Relaxed structures from a DFT study of the reaction Si-CH3 + CH3OH → Si-OCH3 + CH4 of one molecule with one Si-CH3 bond in hydrogenated amorphous silicon carbonitride (SiCN:H) with 39% H (modelled as Si36N22C28H54)

They can include metastable forms, forms that only their symmetry keeps from distorting, and reference structures, such as a clean host or a free molecule. Many lattices were held, and may come from another functional. Learned potentials proposed many of the starting structures, and made any amorphous part.

A cell of the film with the gas or its products, at a minimum along the reaction's path (29 C, 58 H, 22 N, 1 O and 36 Si atoms), relaxed in r2SCAN+rVV10:
146
Lattice="11.5256 -0.1591 -0.205 -0.1579 11.5632 0.3042 -0.2046 0.3051 11.4798" pbc="T T T"
H 11.405 3.333 0.042
C 5.85 3.712 0.242
C 0.522 6.835 0.243
Si 0.339 8.71 0.314
H 10.418 8.883 0.252
Si 5.884 1.86 0.36
C 5.426 7.485 0.362
H 8.061 0.972 0.523
H 4.864 4.086 0.55
H 5.213 6.465 0.717
H 1.501 6.576 0.658
Si 10.721 5.564 0.757
H 6.596 4.181 0.895
C 11.342 3.798 1.035
N 2.136 2.012 1.532
H 10.523 3.274 1.554
N 5.607 10.264 1.575
H 2.453 4.552 1.747
N 1.154 9.362 1.728
Si 2.853 9.606 1.705
Si 5.518 8.545 1.942
N 5.562 1.382 1.971
H 8.933 6.109 2.001
Si 1.421 3.544 2.133
H 7.771 8.351 2.069
N 9.936 6.142 2.193
H 9.903 9.003 2.192
H 4.937 2.096 2.348
H 3.5 7.289 2.301
N 3.262 11.093 2.566
H 11.463 0.277 2.666
H 1.404 6.27 2.652
C 3.793 8.274 2.714
Si 4.998 11.332 2.744
Si 2.396 0.811 2.805
H 7.504 5.269 2.814
N 7.017 8.27 2.755
H 4.576 4.729 3.065
C 10.378 8.861 3.17
H 6.63 2.673 3.278
Si 0.545 9.671 3.337
H 8.199 0.868 3.397
Si 10.194 7.057 3.635
H 8.974 3.414 3.662
C 0.646 11.54 3.676
H 9.813 9.484 3.86
Si 1.415 5.761 4.041
N 3.252 1.678 4.087
C 1.129 3.867 4.079
C 6.18 2.797 4.262
Si 7.825 5.437 4.258
Si 5.178 4.351 4.375
Si 7.519 8.468 4.388
H 0.654 0.132 4.451
Si 7.543 0.061 4.463
Si 3.041 8.142 4.456
N 1.381 8.703 4.524
C 5.564 11.239 4.468
Si 4.935 1.37 4.63
C 8.973 3.888 4.661
C 8.653 7.033 4.666
Si 10.919 4.34 4.937
N 2.79 6.42 4.86
N 8.119 10.062 4.871
N 6.249 5.565 4.989
C -0.096 6.351 4.955
Si 2.468 2.916 5.144
N 6.12 8.31 5.338
Si 7.586 2.8 5.549
H 8.925 10.065 5.491
C 3.937 3.996 5.684
H 8.985 6.939 5.708
Si 5.332 9.806 5.715
N 7.682 1.055 5.936
Si 0.64 7.863 5.899
C 3.667 9.139 5.914
H 9.919 8.786 6.014
H 2.904 9.91 5.996
Si 5.958 6.809 6.161
H 11.294 3.871 6.294
Si 3.279 5.556 6.323
H 2.261 11.339 6.29
C 4.797 1.318 6.412
C 10.851 8.71 6.562
H 11.236 9.713 6.783
Si 3.098 0.68 6.94
H 0.915 1.839 6.91
C 1.957 2.186 6.88
Si 4.961 3.09 6.968
N 4.446 6.639 6.977
Si 6.373 0.622 7.051
H 10.453 2.68 7.103
C 6.793 3.569 7.07
H 6.931 4.648 7.112
H 7.034 6.735 7.189
N 1.788 7.707 7.255
Si 3.505 8.05 7.403
C 5.984 10.372 7.358
H 10.604 8.237 7.522
N 2.239 4.965 7.598
H 6.877 9.791 7.626
O 10.023 2.459 7.946
H 7.181 3.153 8
H 9.223 4.391 8.105
H 1.275 7.574 8.124
H 1.823 5.655 8.209
Si 2.465 3.379 8.293
N 4.159 3.019 8.507
N 6.27 1.226 8.691
C 9.843 3.674 8.66
Si 4.823 10.217 8.796
H 10.803 4.155 8.902
N 4.06 8.644 8.941
H 8.812 10.806 8.929
C 3.369 11.481 8.874
Si 4.563 1.458 9.164
H 9.565 0.779 9.261
H 0.84 8.862 9.439
H 9.325 3.422 9.589
H -0.251 10.227 9.638
C 8.775 11.479 9.794
Si 7.189 0.386 9.894
H 9.467 5.765 9.96
C 1.916 3.364 10.124
C 0.625 9.726 10.072
H 0.822 3.34 10.214
Si 2.108 10.856 10.224
C 5.897 10.484 10.302
H 2.234 4.366 10.465
H 9.191 10.929 10.649
N 1.564 0.631 10.745
H 5.817 4.347 10.691
H 0.367 6.847 10.66
H 2.815 7.192 10.666
Si 3.804 8.3 10.662
H 6.357 9.571 10.683
H 0.551 0.664 10.801
C 4.29 1.319 10.972
C 9.117 5.892 10.987
H 8.63 6.876 11.035
H 8.35 5.133 11.178
N 7.149 1.422 11.286
Si 2.464 1.964 11.327
H 6.192 7.711 11.335
C 3.182 9.903 11.406
Si 4.656 11.009 11.549

A cell of the film with the gas or its products, at a minimum along the reaction's path (29 C, 58 H, 22 N, 1 O and 36 Si atoms), relaxed in r2SCAN+rVV10:
146
Lattice="11.5256 -0.1591 -0.205 -0.1579 11.5632 0.3042 -0.2046 0.3051 11.4798" pbc="T T T"
H 11.386 3.279 0.072
C 0.517 6.801 0.239
H 10.44 8.877 0.247
C 5.85 3.704 0.261
Si 0.356 8.677 0.317
Si 5.896 1.853 0.37
C 5.456 7.471 0.366
H 8.089 0.994 0.518
H 4.863 4.07 0.578
H 1.501 6.535 0.641
H 5.249 6.449 0.718
Si 10.727 5.52 0.766
H 6.598 4.177 0.909
C 11.359 3.76 1.059
N 2.159 1.984 1.535
H 10.549 3.253 1.61
N 5.634 10.249 1.581
H 2.473 4.525 1.723
N 1.178 9.335 1.727
Si 2.878 9.582 1.709
Si 5.544 8.528 1.95
N 5.577 1.365 1.978
H 8.945 6.094 2.001
Si 1.448 3.52 2.137
H 7.795 8.324 2.082
N 9.947 6.115 2.197
H 9.925 8.959 2.189
H 3.528 7.266 2.305
H 4.944 2.073 2.354
N 3.285 11.068 2.575
H 1.414 6.244 2.658
C 3.817 8.252 2.719
Si 2.413 0.784 2.809
H 7.514 5.261 2.811
N 7.04 8.255 2.767
Si 5.021 11.313 2.751
H -0.043 0.405 2.857
H 4.579 4.709 3.066
C 10.399 8.825 3.168
H 6.637 2.656 3.283
Si 0.565 9.64 3.338
H 8.222 0.864 3.418
Si 10.213 7.022 3.644
H 8.986 3.399 3.666
C 0.662 11.511 3.671
H 9.833 9.454 3.851
Si 1.425 5.726 4.046
N 3.264 1.651 4.094
C 1.157 3.839 4.07
C 6.183 2.78 4.266
Si 7.838 5.424 4.255
H 0.66 0.109 4.444
Si 5.183 4.337 4.376
Si 7.547 8.455 4.399
Si 7.566 0.05 4.478
Si 3.056 8.117 4.459
N 1.397 8.677 4.528
C 5.588 11.224 4.476
Si 4.944 1.349 4.634
C 8.975 3.875 4.665
C 8.672 7.014 4.676
N 2.803 6.397 4.862
N 8.145 10.053 4.881
Si 10.922 4.307 4.987
N 6.258 5.552 4.983
C -0.079 6.316 4.969
Si 2.476 2.898 5.144
N 6.147 8.3 5.35
Si 7.589 2.797 5.54
H 8.982 10.062 5.458
C 3.946 3.978 5.687
H 9.01 6.908 5.715
Si 5.348 9.791 5.721
Si 0.653 7.832 5.904
C 3.685 9.119 5.916
N 7.699 1.055 5.956
H 9.937 8.768 6.022
H 2.92 9.889 5.995
Si 5.97 6.794 6.156
H 11.333 3.728 6.27
Si 3.29 5.54 6.327
H 2.266 11.311 6.307
C 4.803 1.297 6.416
C 10.868 8.682 6.569
H 11.261 9.681 6.799
Si 3.103 0.659 6.948
H 0.916 1.843 6.904
C 1.966 2.167 6.889
Si 4.958 3.068 6.965
N 4.463 6.622 6.977
Si 6.379 0.611 7.056
C 6.787 3.563 7.068
H 6.86 4.649 7.086
H 7.05 6.702 7.185
N 1.807 7.688 7.26
Si 3.522 8.032 7.408
C 6.001 10.361 7.364
H 10.618 8.195 7.521
H 9.613 2.784 7.612
N 2.252 4.949 7.6
H 6.895 9.781 7.63
H 8.675 4.988 7.657
O 9.631 4.881 7.776
H 7.162 3.175 8.015
H 1.292 7.55 8.127
H 1.777 5.627 8.178
Si 2.475 3.367 8.297
C 9.853 3.583 8.328
N 4.169 3.005 8.508
H 10.918 3.521 8.563
N 6.28 1.225 8.693
Si 4.843 10.203 8.803
H 8.883 11.011 8.821
N 4.085 8.628 8.947
C 3.387 11.466 8.884
Si 4.573 1.447 9.17
H 9.271 3.428 9.247
H 9.56 0.938 9.326
H 0.89 8.832 9.451
H -0.219 10.181 9.632
C 8.811 11.587 9.75
Si 7.205 0.399 9.895
H 9.496 5.594 9.98
C 1.963 3.367 10.142
C 0.658 9.695 10.079
Si 2.13 10.837 10.233
H 0.875 3.42 10.279
C 5.934 10.48 10.305
H 2.354 4.35 10.465
H 9.267 10.984 10.546
N 1.581 0.62 10.74
H 5.808 4.346 10.71
H 0.346 6.821 10.654
H 2.838 7.178 10.679
Si 3.83 8.283 10.669
H 6.394 9.569 10.69
H 0.585 0.581 10.928
C 4.311 1.305 10.977
C 9.131 5.763 10.997
H 8.601 6.726 10.988
H 8.397 4.982 11.229
N 7.165 1.427 11.29
Si 2.485 1.948 11.334
H 6.222 7.704 11.339
C 3.213 9.887 11.411
Si 4.684 10.996 11.555

A cell of the film with the gas or its products, at a minimum along the reaction's path (29 C, 58 H, 22 N, 1 O and 36 Si atoms), relaxed in r2SCAN+rVV10:
146
Lattice="11.5256 -0.1591 -0.205 -0.1579 11.5632 0.3042 -0.2046 0.3051 11.4798" pbc="T T T"
H 11.38 3.38 -0.023
C 5.809 3.828 0.106
H 10.411 8.9 0.136
Si 5.856 1.977 0.213
C 5.441 7.591 0.228
H 7.986 1.032 0.384
H 4.821 4.195 0.418
H 10.192 1.258 0.475
H 1.516 6.628 0.542
C 10.186 0.175 0.625
Si 10.73 5.624 0.63
H 5.238 6.568 0.58
H 6.555 4.295 0.76
C 11.34 3.87 0.959
H 11.044 11.406 1.138
N 2.097 2.075 1.417
N 5.611 10.371 1.439
H 9.551 -0.08 1.479
H 10.52 3.375 1.504
N 1.154 9.454 1.605
Si 2.855 9.698 1.58
H 2.458 4.605 1.665
N 5.578 1.483 1.827
H 8.919 6.236 1.828
Si 5.524 8.649 1.811
H 7.778 8.493 1.944
Si 1.411 3.611 2.045
N 9.92 6.248 2.033
H 9.911 9.081 2.06
H 4.988 2.207 2.237
H 3.51 7.381 2.163
N 3.268 11.186 2.44
H 1.385 6.334 2.535
C 3.797 8.364 2.583
N 7.023 8.392 2.626
Si 5.004 11.438 2.612
Si 2.394 0.892 2.695
H 7.483 5.376 2.674
H 4.551 4.826 2.941
C 10.376 8.944 3.042
H -0.062 0.564 3.099
H 6.622 2.778 3.156
Si 0.544 9.751 3.221
H 8.196 0.987 3.294
H 8.952 3.516 3.525
Si 10.183 7.138 3.498
H 9.806 9.569 3.727
C 0.702 11.596 3.667
Si 1.394 5.835 3.929
N 3.247 1.783 3.959
C 1.112 3.944 3.984
C 6.158 2.899 4.134
Si 7.805 5.54 4.118
Si 5.157 4.453 4.25
Si 7.539 0.168 4.349
Si 3.036 8.22 4.324
Si 7.518 8.574 4.263
C 5.561 11.347 4.34
N 1.376 8.767 4.389
Si 4.919 1.472 4.505
C 8.944 3.989 4.525
C 8.642 7.129 4.53
N 2.776 6.503 4.734
N 8.12 10.171 4.746
C -0.118 6.426 4.836
H 0.767 11.626 4.765
Si 10.885 4.415 4.862
N 6.231 5.669 4.853
Si 2.457 3.01 5.029
N 6.118 8.415 5.211
Si 7.561 2.914 5.414
H 8.917 10.168 5.378
C 3.926 4.093 5.566
H 8.977 7.026 5.571
Si 5.322 9.908 5.584
N 7.665 1.17 5.825
Si 0.629 7.943 5.768
C 3.659 9.231 5.777
H 9.916 8.878 5.873
H 2.891 9.997 5.853
Si 5.949 6.91 6.03
H 11.182 3.925 6.231
Si 3.267 5.652 6.201
H 2.26 11.423 6.173
C 4.772 1.423 6.284
C 10.847 8.805 6.423
H 11.236 9.809 6.633
Si 3.078 0.777 6.818
H 0.882 1.952 6.757
C 1.932 2.276 6.757
N 4.437 6.737 6.847
Si 6.341 0.729 6.923
Si 4.944 3.193 6.852
C 6.783 3.68 6.948
H 6.918 4.759 6.979
H 7.024 6.832 7.056
N 1.78 7.802 7.126
C 5.968 10.479 7.228
Si 3.497 8.148 7.271
H 10.595 8.344 7.387
N 2.214 5.064 7.463
H 6.872 9.92 7.504
H 9.44 1.488 7.756
H 7.185 3.28 7.88
H 1.748 5.75 8.041
H 1.268 7.704 8.001
Si 2.427 3.481 8.163
N 4.119 3.128 8.38
N 6.203 1.352 8.555
Si 4.813 10.319 8.665
C 9.557 1.241 8.817
N 4.056 8.745 8.812
C 3.347 11.575 8.753
H 10.575 0.877 8.989
Si 4.509 1.568 9.039
O 8.637 0.2 9.169
H 0.815 8.941 9.322
H 9.395 2.142 9.423
H -0.277 10.298 9.544
Si 7.131 0.528 9.729
H 9.592 5.365 9.874
C 1.868 3.455 9.996
C 0.61 9.802 9.963
H 0.771 3.434 10.078
Si 2.093 10.938 10.101
C 5.911 10.597 10.165
H 2.181 4.459 10.337
H 0.392 6.915 10.538
H 2.826 7.283 10.543
Si 3.81 8.394 10.533
N 1.542 0.715 10.611
H 5.775 4.47 10.557
H 8.769 6.774 10.555
H 6.377 9.693 10.556
H 0.552 0.658 10.823
C 4.256 1.426 10.847
C 9.191 5.791 10.802
N 7.126 1.554 11.118
H 8.367 5.143 11.123
Si 2.425 2.053 11.206
H 6.208 7.828 11.202
C 3.187 9.997 11.276
Si 4.651 11.116 11.417
H 9.452 11.544 11.515
C 0.336 7.198 11.602
Si 0.132 9.071 11.682

A cell of the film after the reaction, with the volatile product taken out (28 C, 54 H, 22 N, 1 O and 36 Si atoms), relaxed in r2SCAN+rVV10:
141
Lattice="11.5256 -0.1591 -0.205 -0.1579 11.5632 0.3042 -0.2046 0.3051 11.4798" pbc="T T T"
H 11.393 3.38 -0.035
C 5.832 3.82 0.116
H 10.41 8.985 0.112
Si 5.871 1.969 0.228
C 5.432 7.586 0.228
H 8.005 1.007 0.416
H 4.84 4.186 0.415
H 1.481 6.649 0.517
Si 10.712 5.617 0.623
H 5.224 6.565 0.581
H 6.568 4.289 0.779
C 11.344 3.866 0.948
N 2.126 2.096 1.412
N 5.606 10.367 1.445
H 10.528 3.358 1.487
N 1.153 9.449 1.59
Si 2.853 9.698 1.575
H 2.455 4.63 1.656
N 5.565 1.479 1.837
H 8.904 6.189 1.848
Si 5.517 8.645 1.812
H 7.768 8.449 1.943
Si 1.419 3.625 2.036
N 9.908 6.238 2.031
H 9.892 9.092 2.053
H 4.956 2.197 2.23
H 3.501 7.381 2.167
N 3.261 11.184 2.442
H 11.457 0.363 2.53
H 1.382 6.344 2.53
C 3.791 8.366 2.582
N 7.013 8.376 2.627
Si 4.996 11.432 2.617
Si 2.388 0.896 2.683
H 7.475 5.378 2.675
H 4.55 4.828 2.938
C 10.37 8.944 3.027
H 6.611 2.775 3.153
Si 0.537 9.754 3.198
H 8.192 0.981 3.284
H 8.951 3.522 3.519
Si 10.176 7.139 3.487
C 0.637 11.623 3.543
H 9.811 9.565 3.724
Si 1.392 5.844 3.924
N 3.235 1.77 3.968
C 1.115 3.953 3.979
C 6.154 2.898 4.134
Si 7.801 5.542 4.119
Si 5.155 4.454 4.248
H 0.639 0.211 4.318
Si 7.538 0.167 4.345
Si 3.03 8.233 4.323
Si 7.513 8.573 4.26
C 5.559 11.345 4.344
N 1.371 8.79 4.385
Si 4.916 1.469 4.508
C 8.943 3.992 4.52
C 8.639 7.13 4.527
N 2.771 6.514 4.733
N 8.115 10.168 4.743
C -0.12 6.437 4.828
Si 10.884 4.424 4.856
N 6.228 5.67 4.854
Si 2.453 3.012 5.03
N 6.115 8.416 5.212
Si 7.562 2.913 5.409
H 8.924 10.168 5.359
C 3.923 4.096 5.563
H 8.98 7.029 5.565
Si 5.322 9.909 5.587
N 7.67 1.17 5.821
Si 0.624 7.956 5.761
C 3.657 9.239 5.778
H 9.903 8.874 5.883
H 2.891 10.008 5.856
Si 5.945 6.912 6.029
H 11.186 3.937 6.224
Si 3.264 5.658 6.197
H 2.247 11.434 6.174
C 4.779 1.424 6.29
C 10.843 8.816 6.419
H 11.227 9.827 6.609
Si 3.079 0.781 6.82
H 0.888 1.962 6.774
C 1.938 2.284 6.763
Si 4.949 3.197 6.847
N 4.433 6.743 6.845
Si 6.352 0.729 6.927
C 6.787 3.68 6.943
H 6.924 4.759 6.975
H 7.021 6.833 7.055
N 1.775 7.809 7.12
C 5.971 10.48 7.231
Si 3.492 8.153 7.27
H 10.61 8.368 7.393
N 2.221 5.069 7.468
H 6.873 9.916 7.505
H 7.184 3.279 7.877
H 1.26 7.7 7.991
H 9.327 1.739 8.063
H 1.768 5.755 8.056
Si 2.443 3.486 8.166
N 4.137 3.131 8.382
N 6.236 1.345 8.566
Si 4.816 10.321 8.668
H 10.593 0.716 8.779
N 4.053 8.748 8.811
C 3.356 11.584 8.757
C 9.626 1.193 8.966
Si 4.533 1.571 9.04
O 8.677 0.167 9.274
H 0.869 8.94 9.323
H -0.257 10.275 9.504
Si 7.15 0.512 9.755
H 9.727 1.9 9.8
H 9.566 5.336 9.877
C 0.629 9.803 9.949
C 1.891 3.463 9.998
H 0.794 3.451 10.083
Si 2.1 10.948 10.104
C 5.914 10.59 10.17
H 2.213 4.464 10.338
H 0.343 6.931 10.521
H 2.815 7.29 10.542
Si 3.805 8.396 10.532
N 1.55 0.721 10.626
H 5.81 4.46 10.569
H 8.732 6.74 10.555
H 6.372 9.682 10.56
C 4.275 1.427 10.847
C 9.166 5.763 10.805
H 0.567 0.653 10.865
N 7.143 1.532 11.15
H 8.351 5.108 11.133
Si 2.444 2.062 11.206
H 6.2 7.819 11.204
C 3.19 10 11.275
Si 4.656 11.114 11.42
C 0.294 7.213 11.586
Si 0.12 9.092 11.665

A cell of the film after the reaction, with the volatile product taken out (28 C, 54 H, 22 N, 1 O and 36 Si atoms), relaxed in r2SCAN+rVV10:
141
Lattice="11.5256 -0.1591 -0.205 -0.1579 11.5632 0.3042 -0.2046 0.3051 11.4798" pbc="T T T"
H 11.394 3.387 -0.04
C 5.84 3.817 0.11
H 10.408 8.99 0.112
Si 5.874 1.967 0.225
C 5.428 7.585 0.225
H 8.001 0.993 0.419
H 4.848 4.187 0.402
H 1.482 6.659 0.517
Si 10.714 5.623 0.618
H 5.217 6.564 0.58
H 6.575 4.285 0.775
C 11.347 3.872 0.943
N 2.127 2.099 1.409
N 5.604 10.366 1.442
H 10.529 3.364 1.481
N 1.151 9.454 1.589
Si 2.851 9.7 1.572
H 2.458 4.632 1.654
N 5.567 1.479 1.835
H 8.905 6.183 1.848
Si 5.514 8.644 1.808
H 7.766 8.434 1.938
Si 1.42 3.628 2.033
N 9.91 6.244 2.026
H 9.886 9.1 2.058
H 4.959 2.198 2.227
H 3.497 7.383 2.164
N 3.261 11.186 2.438
H 11.458 0.367 2.527
H 1.381 6.345 2.526
C 3.788 8.367 2.579
N 7.01 8.374 2.623
Si 4.996 11.432 2.614
Si 2.389 0.899 2.68
H 7.477 5.376 2.672
H 4.553 4.826 2.934
C 10.37 8.947 3.029
H 6.615 2.774 3.151
Si 0.536 9.758 3.196
H 8.195 0.979 3.282
H 8.953 3.521 3.517
Si 10.177 7.141 3.484
C 0.637 11.626 3.541
H 9.814 9.566 3.731
Si 1.392 5.845 3.92
N 3.237 1.771 3.964
C 1.116 3.953 3.975
C 6.157 2.897 4.132
Si 7.803 5.541 4.116
Si 5.158 4.453 4.244
H 0.639 0.216 4.315
Si 7.54 0.166 4.343
Si 3.029 8.234 4.32
Si 7.512 8.572 4.256
C 5.56 11.345 4.341
N 1.37 8.792 4.383
Si 4.918 1.469 4.505
C 8.944 3.992 4.518
C 8.639 7.13 4.522
N 2.771 6.515 4.729
N 8.115 10.167 4.741
C -0.12 6.438 4.824
Si 10.885 4.425 4.853
N 6.229 5.67 4.851
Si 2.455 3.013 5.026
N 6.114 8.415 5.208
Si 7.565 2.912 5.408
H 8.92 10.165 5.362
C 3.925 4.097 5.559
H 8.979 7.029 5.561
Si 5.322 9.909 5.584
N 7.673 1.169 5.819
Si 0.623 7.956 5.759
C 3.657 9.239 5.775
H 9.9 8.869 5.887
H 2.892 10.009 5.854
Si 5.946 6.912 6.026
H 11.188 3.938 6.221
Si 3.265 5.658 6.193
H 2.249 11.435 6.17
C 4.782 1.424 6.287
C 10.841 8.812 6.421
H 11.223 9.822 6.613
Si 3.081 0.781 6.816
H 0.89 1.962 6.769
C 1.94 2.284 6.759
Si 4.95 3.198 6.843
N 4.433 6.743 6.841
Si 6.356 0.728 6.925
C 6.788 3.681 6.94
H 6.926 4.759 6.972
H 7.021 6.833 7.052
N 1.775 7.809 7.117
C 5.972 10.479 7.228
Si 3.492 8.153 7.266
H 10.611 8.359 7.394
N 2.222 5.069 7.464
H 6.873 9.914 7.503
H 7.181 3.28 7.876
H 1.261 7.701 7.988
H 1.77 5.756 8.052
Si 2.445 3.487 8.162
H 9.26 1.942 8.347
N 4.139 3.131 8.379
H 10.527 0.719 8.593
N 6.239 1.344 8.565
Si 4.815 10.32 8.664
N 4.051 8.747 8.807
C 3.357 11.584 8.752
C 9.642 1.182 9.04
Si 4.535 1.571 9.037
O 8.674 0.157 9.273
H 0.856 8.948 9.317
H -0.261 10.29 9.506
Si 7.148 0.506 9.755
H 9.57 5.344 9.871
C 0.624 9.811 9.945
H 9.926 1.672 9.981
C 1.892 3.466 9.994
H 0.796 3.455 10.08
Si 2.099 10.951 10.099
C 5.911 10.587 10.167
H 2.216 4.467 10.334
H 8.739 6.751 10.549
H 0.348 6.938 10.519
H 2.81 7.292 10.537
Si 3.802 8.397 10.528
N 1.551 0.725 10.62
H 5.824 4.455 10.563
H 6.368 9.678 10.557
H 0.562 0.668 10.835
C 4.276 1.427 10.843
C 9.169 5.772 10.799
N 7.144 1.525 11.15
H 8.353 5.119 11.126
Si 2.445 2.064 11.203
H 6.195 7.815 11.201
C 3.186 10.001 11.271
Si 4.654 11.113 11.417
C 0.296 7.221 11.584
Si 0.118 9.099 11.663

A cell of the film after the gas was taken out (28 C, 54 H, 22 N and 36 Si atoms), relaxed in r2SCAN+rVV10:
140
Lattice="11.5256 -0.1591 -0.205 -0.1579 11.5632 0.3042 -0.2046 0.3051 11.4798" pbc="T T T"
H 11.392 3.273 0.103
C 0.511 6.812 0.232
H 10.422 8.883 0.231
C 5.815 3.729 0.27
Si 0.342 8.691 0.309
Si 5.865 1.878 0.376
C 5.437 7.493 0.357
H 8.073 1.047 0.511
H 4.826 4.091 0.581
H 1.492 6.552 0.643
Si 10.723 5.521 0.749
H 5.23 6.47 0.708
H 6.557 4.202 0.926
C 11.355 3.77 1.082
N 2.137 2 1.543
H 10.54 3.272 1.633
N 5.61 10.27 1.582
N 1.158 9.352 1.719
Si 2.858 9.601 1.706
H 2.468 4.533 1.787
Si 5.521 8.548 1.942
N 5.541 1.388 1.982
H 8.913 6.065 1.984
H 7.773 8.317 2.07
Si 1.431 3.529 2.167
N 9.918 6.142 2.155
H 9.907 8.988 2.168
H 3.507 7.282 2.299
H 4.903 2.091 2.356
N 3.261 11.082 2.58
H 11.461 0.27 2.659
H 1.394 6.247 2.659
C 3.795 8.268 2.712
Si 2.393 0.8 2.816
H 7.486 5.278 2.807
N 7.016 8.268 2.755
Si 4.996 11.333 2.753
H 4.561 4.732 3.072
C 10.377 8.846 3.147
H 6.616 2.678 3.28
Si 0.542 9.66 3.327
H 8.2 0.883 3.41
H 8.962 3.427 3.648
Si 10.185 7.042 3.612
C 0.64 11.528 3.673
H 9.807 9.469 3.833
N 3.244 1.674 4.1
C 1.127 3.856 4.111
Si 1.402 5.747 4.053
C 6.167 2.802 4.265
Si 7.812 5.443 4.252
H 0.64 0.115 4.448
Si 5.168 4.357 4.381
Si 7.521 8.475 4.387
Si 7.546 0.069 4.472
Si 3.037 8.138 4.453
N 1.376 8.697 4.516
C 5.567 11.247 4.477
Si 4.929 1.375 4.636
C 8.955 3.895 4.65
C 8.649 7.034 4.654
N 2.779 6.419 4.864
N 8.124 10.071 4.867
Si 10.896 4.327 4.985
N 6.239 5.575 4.986
C -0.111 6.341 4.954
Si 2.465 2.916 5.163
N 6.124 8.322 5.341
H 8.967 10.081 5.435
Si 7.578 2.814 5.54
C 3.936 4.001 5.696
H 8.992 6.934 5.691
Si 5.329 9.813 5.718
N 7.683 1.07 5.949
Si 0.631 7.858 5.89
C 3.663 9.144 5.908
H 9.904 8.774 6.025
H 2.899 9.915 5.986
Si 5.955 6.818 6.16
Si 3.276 5.563 6.329
H 2.258 11.341 6.306
C 4.791 1.329 6.419
H 11.199 3.844 6.355
C 10.847 8.711 6.556
H 11.231 9.719 6.758
H 0.903 1.869 6.912
C 1.953 2.191 6.897
Si 3.092 0.687 6.952
Si 4.965 3.101 6.979
N 4.443 6.65 6.975
Si 6.363 0.633 7.054
C 6.804 3.583 7.073
H 6.941 4.662 7.103
H 7.032 6.742 7.186
N 1.783 7.714 7.249
Si 3.501 8.059 7.4
C 5.981 10.382 7.361
H 10.618 8.248 7.525
N 2.237 4.974 7.603
H 6.876 9.802 7.626
H 7.204 3.182 8.005
H 1.267 7.595 8.119
H 1.794 5.661 8.197
Si 2.462 3.392 8.3
N 4.156 3.033 8.515
N 6.256 1.244 8.692
Si 4.828 10.228 8.803
H 8.879 11.05 8.838
N 4.062 8.655 8.941
C 3.37 11.489 8.886
Si 4.553 1.472 9.172
H 9.487 1.046 9.252
H 0.89 8.847 9.447
H -0.232 10.188 9.619
C 8.796 11.668 9.74
Si 7.184 0.43 9.897
H 9.574 5.209 10.011
C 1.912 3.377 10.133
C 0.645 9.709 10.073
H 0.816 3.386 10.222
Si 2.113 10.858 10.232
C 5.919 10.504 10.306
H 2.255 4.372 10.472
H 0.356 6.834 10.647
H 9.304 11.134 10.554
N 1.558 0.632 10.746
H 5.781 4.372 10.722
H 8.767 6.646 10.655
H 2.82 7.2 10.672
Si 3.812 8.305 10.662
H 6.378 9.594 10.695
H 0.557 0.602 10.906
C 9.18 5.666 10.927
C 4.284 1.329 10.978
N 7.131 1.45 11.298
Si 2.454 1.967 11.335
H 8.35 5.037 11.268
H 6.205 7.727 11.332
C 3.195 9.908 11.408
Si 4.665 11.02 11.554
